Relaxed surfaces of Rb2LiGaF6 (Fm-3m)

Miller indices refer to the conventional cell with roughly a = 8.2 Å. A slab's termination, or an adsorbate's site, needn't be the most stable one. Unless it was free, the lattice is the bulk crystal's, which may come from another functional.

A (111) slab (60 F, 10 Ga, 10 Li and 20 Rb atoms), relaxed in r2SCAN with the first 38 atoms held:
100
Lattice="5.7664 0 0 0 9.9877 0 0 0 39.4412" pbc="T T F"
F 1.353 0.781 16.117
F 4.414 0.781 16.117
F 2.883 3.432 16.117
F 1.53 5.775 16.117
F 4.236 5.775 16.117
F 0 8.426 16.117
Rb 0 3.329 16.189
Rb 2.883 8.323 16.189
Li 2.883 1.665 17.366
Li 0 6.658 17.366
Rb 0 0 18.544
Rb 2.883 4.994 18.544
F 1.353 2.548 18.616
F 4.414 2.548 18.616
F 0 4.891 18.616
F 1.53 7.542 18.616
F 4.236 7.542 18.616
F 2.883 9.885 18.616
Ga 0 3.329 19.721
Ga 2.883 8.323 19.721
F 0 1.767 20.825
F 1.353 4.11 20.825
F 4.414 4.11 20.825
F 2.883 6.761 20.825
F 1.53 9.104 20.825
F 4.236 9.104 20.825
Rb 2.883 1.665 20.898
Rb 0 6.658 20.898
Li 0 0 22.075
Li 2.883 4.994 22.075
F 1.53 0.884 23.324
F 4.236 0.884 23.324
F 2.883 3.227 23.324
Rb 0 3.329 23.252
F 1.353 5.877 23.324
F 4.414 5.877 23.324
F 0 8.221 23.324
Rb 2.883 8.323 23.252
Li 0 0.016 8.722
Rb 0 3.508 8.983
F 1.519 0.831 9.109
F 4.247 0.831 9.109
F 2.883 3.131 9.13
Rb 2.883 8.184 9.058
F 0 8.311 9.24
F 1.321 5.963 9.267
F 4.445 5.963 9.267
Ga 2.883 1.655 10.219
Ga 0 6.689 10.341
F 2.883 0.093 11.298
F 1.51 2.42 11.328
F 4.256 2.42 11.328
Rb 2.883 4.963 11.373
F 1.352 7.491 11.446
F 4.414 7.491 11.446
F 0 5.102 11.459
Rb 0 0.03 11.61
Li 0 3.42 12.614
Li 2.883 8.224 12.645
Rb 2.883 1.668 13.792
F 0 1.565 13.921
F 1.534 4.211 13.896
F 4.233 4.211 13.896
F 2.883 6.552 13.897
Rb 0 6.658 13.854
F 1.355 9.21 13.919
F 4.411 9.21 13.919
Ga 0 0.003 15.024
Ga 2.883 4.991 15.004
Ga 2.883 1.668 24.437
Ga 0 6.656 24.417
F 2.883 0.106 25.544
F 1.534 2.447 25.545
F 4.233 2.447 25.545
F 0 5.093 25.52
F 1.355 7.436 25.522
F 4.411 7.436 25.522
Rb 0 0 25.587
Rb 2.883 4.99 25.649
Li 0 3.238 26.828
Li 2.883 8.422 26.796
Rb 0 6.629 27.832
F 0 1.556 27.982
F 1.352 9.155 27.995
F 4.414 9.155 27.995
Rb 2.883 1.696 28.068
F 1.51 4.238 28.113
F 4.256 4.238 28.113
F 2.883 6.565 28.144
Ga 0 9.958 29.1
Ga 2.883 5.003 29.222
F 1.321 0.695 30.174
F 4.445 0.695 30.174
F 0 8.335 30.201
F 2.883 3.527 30.311
F 1.519 5.827 30.332
F 4.247 5.827 30.332
Rb 2.883 8.462 30.384
Rb 0 3.15 30.458
Li 0 6.642 30.719
